Relaxed structures: CsMnO6At

One point defect at a time was put into CsMnO6At: O vacancy; O interstitial; Cs interstitial. The perfect cell has 27 atoms. Its lattice was held, and the atoms relaxed.

CsMnO6At (P312), spin-polarized, relaxed in r2SCAN (VASP):
{"group": "P312", "cell": {"a": 5.185, "c": 6.842}, "sites": [["At", "1f", "2/3", "1/3", 0.5], ["Cs", "1a", 0, 0, 0], ["Mn", "1d", "1/3", "2/3", 0.5], ["O", "6l", 0.0151, 0.3902, 0.6609]]}

CsMnO6At (P312), spin-polarized, relaxed in PBEsol (VASP):
{"group": "P312", "cell": {"a": 5.192, "c": 6.745}, "sites": [["At", "1f", "2/3", "1/3", 0.5], ["Cs", "1a", 0, 0, 0], ["Mn", "1d", "1/3", "2/3", 0.5], ["O", "6l", 0.0209, 0.3942, 0.6641]]}

A neutral O vacancy in CsMnO6At (P312), 27-atom cell, spin-polarized, relaxed in r2SCAN (VASP):
26
Lattice="5.1851 0 6.8415 -2.5926 4.4905 6.8415 -2.5926 -4.4905 6.8415" pbc="T T T"
O -0.93 -1.556 4.419
O -0.904 1.814 4.644
Cs -0.199 -0.233 6.91
Cs -2.438 -4.358 6.952
O -1.62 2.497 8.78
O 0.956 1.636 8.895
O 3.2 -0.125 9.164
O -1.873 -0.106 9.263
O -1.614 -2.737 9.38
O 0.979 -1.797 9.364
Mn 0.031 2.735 9.743
At -2.655 1.497 10.165
At 2.731 1.509 10.263
Mn -2.519 -1.471 10.369
Mn 2.589 -1.461 10.38
At 0.028 -3.009 10.597
O 1.337 2.951 10.983
O -0.932 2.12 11.131
O -3.13 0.045 11.434
O 2.05 -0.041 11.449
O -1.009 -1.587 11.544
O 1.798 -2.623 11.591
Cs -0.052 0.109 13.71
O -2.427 -0.229 15.892
O 1.216 -1.639 16.016
O 0.802 1.661 16.08

A neutral O vacancy in CsMnO6At (P312), 27-atom cell, spin-polarized, relaxed in PBEsol (VASP):
26
Lattice="5.1923 0 6.7445 -2.5962 4.4967 6.7445 -2.5962 -4.4967 6.7445" pbc="T T T"
O -0.954 -1.56 4.405
O -0.894 1.81 4.593
Cs -0.202 -0.214 6.824
Cs -2.441 -4.377 6.863
O -1.591 2.473 8.617
O 0.946 1.642 8.757
O 3.21 -0.126 9.039
O -1.868 -0.133 9.123
O -1.614 -2.734 9.221
O 1 -1.774 9.215
Mn 0.019 2.748 9.582
At -2.664 1.492 10.032
At 2.728 1.517 10.12
Mn -2.518 -1.478 10.219
Mn 2.603 -1.456 10.253
At 0.04 -3.015 10.432
O 1.308 2.994 10.811
O -0.923 2.17 10.982
O -3.138 -0.008 11.291
O 2.054 -0.05 11.318
O 1.807 -2.625 11.445
O -1.02 -1.607 11.401
Cs -0.04 0.095 13.518
O -2.459 -0.224 15.63
O 1.238 -1.651 15.77
O 0.785 1.689 15.841

A neutral O interstitial in CsMnO6At (P312), 27-atom cell, spin-polarized, relaxed in r2SCAN (VASP):
{"group": "R32", "cell": {"a": 8.981, "c": 20.525}, "sites": [["At", "3b", 0, 0, 0.5], ["At", "6c", 0, 0, 0.1664], ["Cs", "9d", 0, 0.3402, 0], ["Mn", "9e", 0, 0.6663, 0.5], ["O", "3a", 0, 0, 0], ["O", "18f", 0.0781, 0.8646, 0.4466], ["O", "18f", 0.0782, 0.8653, 0.7797], ["O", "18f", 0.0802, 0.8656, 0.1131]]}

A neutral Cs interstitial in CsMnO6At (P312), 27-atom cell, spin-polarized, relaxed in r2SCAN (VASP):
{"group": "R32", "cell": {"a": 8.981, "c": 20.525}, "sites": [["At", "3b", 0, 0, 0.5], ["At", "6c", 0, 0, 0.1749], ["Cs", "3a", 0, 0, 0], ["Cs", "9d", 0, 0.3957, 0], ["Mn", "9e", 0, 0.6667, 0.5], ["O", "18f", 0.0709, 0.8622, 0.4455], ["O", "18f", 0.0755, 0.8535, 0.774], ["O", "18f", 0.0848, 0.8712, 0.1181]]}

A neutral Cs interstitial in CsMnO6At (P312), 27-atom cell, spin-polarized, relaxed in PBEsol (VASP):
{"group": "R32", "cell": {"a": 8.993, "c": 20.234}, "sites": [["At", "3b", 0, 0, 0.5], ["At", "6c", 0, 0, 0.1754], ["Cs", "3a", 0, 0, 0], ["Cs", "9d", 0, 0.3919, 0], ["Mn", "9e", 0, 0.6668, 0.5], ["O", "18f", 0.0696, 0.8591, 0.4444], ["O", "18f", 0.0758, 0.8513, 0.7731], ["O", "18f", 0.0843, 0.8693, 0.1175]]}
